Relaxed structures: P4/nmm LaOF(101) on I41/amd YVO4(100)

3 cells of LaOF(101) on 2 of YVO4(100), with [10-1] along [010]; the film is strained by +3.2% and +0.4% in the plane and −1.6% along its normal. The learned potential PET-MAD placed the film on the substrate, for up to three pairs of terminations. DFT then relaxed up to 6 Å on each side of the interface, with the rest of the substrate held and the rest of the film rigid, and the same atoms of each slab alone.

The interface (36 F, 36 La, 132 O, 24 V and 24 Y atoms), relaxed in r2SCAN+rVV10:
252
Lattice="0 7.1039 0 -12.5675 0 0 0 0 53.76" pbc="T T F"
O -6.686 0.001 7.156
O -0.403 0.001 7.156
O -7.448 3.547 7.155
O -1.164 3.547 7.155
O -8.986 1.297 8.29
O -2.703 1.297 8.29
O -11.431 2.249 8.288
O -5.147 2.249 8.288
V -6.292 3.55 8.341
V -0.008 3.55 8.341
O -11.432 4.851 8.283
O -5.148 4.851 8.283
O -8.983 5.801 8.287
O -2.7 5.801 8.287
V -7.842 7.101 8.343
V -1.558 7.101 8.343
Y -9.385 3.549 8.48
Y -3.102 3.549 8.48
Y -11.033 7.101 8.479
Y -4.75 7.101 8.479
O -7.35 3.552 9.719
O -1.067 3.552 9.719
O -6.783 7.098 9.72
O -0.499 7.098 9.72
O -9.89 3.553 10.657
O -3.606 3.553 10.657
O -10.529 7.1 10.658
O -4.245 7.1 10.658
Y -7.84 3.552 11.943
Y -1.556 3.552 11.943
Y -6.295 7.103 11.945
Y -0.011 7.103 11.945
V -9.428 0 11.969
V -3.144 0 11.969
O -8.339 1.308 11.972
O -2.055 1.308 11.972
O -12.079 2.243 11.972
O -5.795 2.243 11.972
V -10.992 3.552 11.968
V -4.708 3.552 11.968
O -12.083 4.859 11.973
O -5.799 4.859 11.973
O -8.339 5.795 11.976
O -2.055 5.795 11.976
O -10.52 0 13.273
O -4.236 0 13.273
O -9.902 3.552 13.273
O -3.618 3.552 13.273
O -6.76 0 14.198
O -0.477 0 14.198
O -7.378 3.552 14.198
O -1.094 3.552 14.198
Y -10.996 0 15.512
V -7.855 0 15.512
Y -4.713 0 15.512
V -1.571 0 15.512
O -8.949 1.313 15.512
O -2.665 1.313 15.512
O -11.473 2.239 15.512
O -5.189 2.239 15.512
Y -9.426 3.552 15.512
V -6.284 3.552 15.512
Y -3.142 3.552 15.512
V 0 3.552 15.512
O -11.473 4.865 15.512
O -5.189 4.865 15.512
O -8.949 5.79 15.512
O -2.665 5.79 15.512
O -6.76 0 16.825
O -0.477 0 16.825
O -7.378 3.552 16.825
O -1.094 3.552 16.825
O -10.52 0 17.75
O -4.236 0 17.75
O -9.902 3.552 17.75
O -3.618 3.552 17.75
V -9.426 0 19.064
Y -6.284 0 19.064
V -3.142 0 19.064
Y 0 0 19.064
O -8.331 1.313 19.064
O -2.048 1.313 19.064
O -12.091 2.239 19.064
O -5.807 2.239 19.064
V -10.996 3.552 19.064
Y -7.855 3.552 19.064
V -4.713 3.552 19.064
Y -1.571 3.552 19.064
O -12.091 4.865 19.064
O -5.807 4.865 19.064
O -8.331 5.79 19.064
O -2.048 5.79 19.064
O -10.52 0 20.377
O -4.236 0 20.377
O -9.902 3.552 20.377
O -3.618 3.552 20.377
O -6.76 0 21.302
O -0.477 0 21.302
O -7.378 3.552 21.302
O -1.094 3.552 21.302
Y -10.996 0.003 22.62
V -7.872 0.01 22.599
Y -4.727 0 22.616
O -8.955 1.328 22.585
O -2.664 1.302 22.634
O -11.473 2.245 22.615
O -5.202 2.244 22.624
Y -3.147 3.545 22.609
V -12.56 3.553 22.596
Y -9.428 3.561 22.635
V -6.291 3.557 22.617
O -11.47 4.862 22.619
O -5.199 4.863 22.602
O -8.961 5.798 22.605
O -2.657 5.785 22.614
V -1.565 7.096 22.616
O -6.818 0.022 23.922
O -1.093 3.545 23.897
O -7.372 3.58 23.944
O -0.465 7.074 23.919
O -10.44 0.081 24.845
O -4.293 7.008 24.848
O -9.874 3.546 24.919
O -3.641 3.57 24.854
O -2.032 1.312 25.924
O -5.867 2.245 26.136
Y -1.571 3.522 26.068
V -3.098 7.09 26.076
V -9.458 0.01 26.224
O -12.035 2.205 26.249
V -4.716 3.504 26.18
V -10.998 3.563 26.218
Y -7.866 3.574 26.183
O -12.129 4.844 26.155
O -2.039 5.737 26.208
O -8.352 5.799 26.236
Y -6.255 7.093 26.195
Y -0.058 7.092 26.219
O -5.761 4.849 26.326
O -8.388 1.346 26.468
O -10.644 6.944 27.429
O -3.97 0.167 27.477
O -3.658 3.39 27.5
O -9.996 3.625 27.579
F -1.015 3.391 28.205
O -6.345 7.05 28.286
O -0.834 0.323 28.378
F -7.33 3.729 28.413
La -2.861 1.618 29.338
La -11.424 1.278 29.441
La -7.397 1.417 29.543
O -9.354 0.478 29.607
La -9.343 5.317 29.645
La -5.234 5.28 29.568
La -1.171 5.386 29.624
F -5.268 2.563 30.19
F -3.055 3.885 30.171
O -11.598 6.13 30.241
O -3.205 6.604 30.185
F -9.572 2.966 30.351
F -0.845 2.321 30.525
O -7.238 6.012 30.45
O -5.147 5.135 31.939
F -11.401 1.492 31.973
F -7.301 1.571 31.992
F -3.127 1.6 31.977
O -9.441 5.175 32.02
O -1.081 5.194 31.954
La -11.502 6.146 32.67
La -7.323 6.133 32.718
La -3.155 6.177 32.651
La -9.425 2.944 32.897
La -5.175 2.95 32.868
La -1.062 2.955 32.907
F -9.409 0.418 33.594
F -5.219 0.418 33.594
F -1.03 0.418 33.594
O -11.502 3.953 33.591
O -7.313 3.953 33.591
O -3.124 3.953 33.591
O -9.408 2.815 35.258
O -5.218 2.815 35.258
O -1.029 2.815 35.258
F -11.503 6.349 35.255
F -7.314 6.349 35.255
F -3.125 6.349 35.255
La -11.502 3.822 35.954
La -7.313 3.822 35.954
La -3.124 3.822 35.954
La -9.408 0.609 36.167
La -5.219 0.609 36.167
La -1.03 0.609 36.167
O -11.502 1.616 36.863
O -7.313 1.616 36.863
O -3.124 1.616 36.863
F -9.409 5.185 36.866
F -5.219 5.185 36.866
F -1.03 5.185 36.866
O -9.408 0.478 38.53
O -5.218 0.478 38.53
O -1.029 0.478 38.53
F -11.503 4.013 38.527
F -7.314 4.013 38.527
F -3.125 4.013 38.527
La -11.502 1.485 39.225
La -7.313 1.485 39.225
La -3.124 1.485 39.225
La -9.408 5.377 39.439
La -5.219 5.377 39.439
La -1.03 5.377 39.439
F -9.409 2.849 40.137
F -5.219 2.849 40.137
F -1.03 2.849 40.137
O -11.502 6.383 40.135
O -7.313 6.383 40.135
O -3.124 6.383 40.135
F -11.503 1.676 41.799
F -7.314 1.676 41.799
F -3.125 1.676 41.799
O -9.408 5.245 41.801
O -5.218 5.245 41.801
O -1.029 5.245 41.801
La -11.507 6.244 42.507
La -7.318 6.244 42.507
La -3.128 6.244 42.507
La -9.408 3.046 42.713
La -5.219 3.046 42.713
La -1.03 3.046 42.713
O -11.503 4.035 43.419
O -7.314 4.035 43.419
O -3.125 4.035 43.419
F -9.404 0.524 43.454
F -5.215 0.524 43.454
F -1.026 0.524 43.454
O -9.408 2.908 45.046
O -5.219 2.908 45.046
O -1.029 2.908 45.046
F -11.501 6.457 45.006
F -7.312 6.457 45.006
F -3.123 6.457 45.006
La -11.504 3.91 45.772
La -7.315 3.91 45.772
La -3.126 3.91 45.772
La -9.403 0.759 45.97
La -5.214 0.759 45.97
La -1.025 0.759 45.97
O -11.504 1.718 46.6
O -7.315 1.718 46.6
O -3.126 1.718 46.6
F -9.403 5.316 46.624
F -5.214 5.316 46.624
F -1.025 5.316 46.624

The strained slab of P4/nmm LaOF(101) alone (36 F, 36 La and 36 O atoms), relaxed in r2SCAN+rVV10:
108
Lattice="0 7.1039 0 -12.5675 0 0 0 0 32" pbc="T T F"
O -9.411 0.387 7.127
O -5.222 0.39 7.129
O -1.034 0.387 7.128
F -11.505 3.847 7.11
F -7.325 3.842 7.109
F -3.119 3.842 7.106
La -11.506 1.339 7.752
La -7.318 1.339 7.753
La -3.126 1.34 7.753
La -9.412 5.281 7.946
La -5.222 5.283 7.942
La -1.033 5.281 7.946
F -9.412 2.743 8.698
F -5.223 2.744 8.697
F -1.032 2.743 8.698
O -11.506 6.276 8.652
O -7.315 6.273 8.651
O -3.129 6.274 8.651
F -11.506 1.567 10.249
F -7.317 1.567 10.249
F -3.127 1.567 10.249
O -9.411 5.162 10.293
O -5.222 5.163 10.29
O -1.033 5.162 10.293
La -11.506 6.155 11
La -7.316 6.155 10.999
La -3.128 6.155 10.999
La -9.411 2.948 11.199
La -5.222 2.949 11.198
La -1.033 2.948 11.199
F -9.412 0.418 11.907
F -5.223 0.418 11.907
F -1.033 0.418 11.907
O -11.506 3.953 11.904
O -7.316 3.953 11.904
O -3.127 3.953 11.904
O -9.411 2.815 13.571
O -5.222 2.815 13.571
O -1.033 2.815 13.571
F -11.506 6.35 13.568
F -7.317 6.35 13.568
F -3.128 6.35 13.568
La -11.506 3.822 14.266
La -7.316 3.822 14.266
La -3.127 3.822 14.266
La -9.411 0.61 14.48
La -5.222 0.61 14.48
La -1.033 0.61 14.48
O -11.506 1.616 15.175
O -7.316 1.616 15.175
O -3.127 1.616 15.175
F -9.412 5.186 15.178
F -5.223 5.186 15.178
F -1.033 5.186 15.178
O -9.411 0.479 16.842
O -5.222 0.479 16.842
O -1.033 0.479 16.842
F -11.506 4.013 16.84
F -7.317 4.013 16.84
F -3.128 4.013 16.84
La -11.506 1.486 17.538
La -7.316 1.486 17.538
La -3.127 1.486 17.538
La -9.411 5.377 17.752
La -5.222 5.377 17.752
La -1.033 5.377 17.752
O -11.506 6.384 18.447
O -7.316 6.384 18.447
O -3.127 6.384 18.447
F -9.412 2.849 18.45
F -5.223 2.849 18.45
F -1.033 2.849 18.45
F -11.506 1.676 20.111
F -7.317 1.676 20.111
F -3.128 1.676 20.111
O -9.411 5.246 20.114
O -5.222 5.246 20.114
O -1.033 5.246 20.114
La -11.51 6.244 20.82
La -7.321 6.244 20.82
La -3.132 6.244 20.82
La -9.411 3.047 21.025
La -5.222 3.047 21.025
La -1.033 3.047 21.025
O -11.506 4.035 21.731
O -7.317 4.035 21.731
O -3.128 4.035 21.731
F -9.408 0.524 21.767
F -5.219 0.524 21.767
F -1.03 0.524 21.767
F -11.505 6.457 23.319
F -7.315 6.457 23.319
F -3.126 6.457 23.319
O -9.411 2.908 23.358
O -5.222 2.908 23.358
O -1.033 2.908 23.358
La -11.507 3.91 24.084
La -7.318 3.91 24.084
La -3.129 3.91 24.084
La -9.407 0.759 24.282
La -5.218 0.759 24.282
La -1.028 0.759 24.282
O -11.507 1.718 24.912
O -7.318 1.718 24.912
O -3.129 1.718 24.912
F -9.406 5.317 24.936
F -5.217 5.317 24.936
F -1.028 5.317 24.936
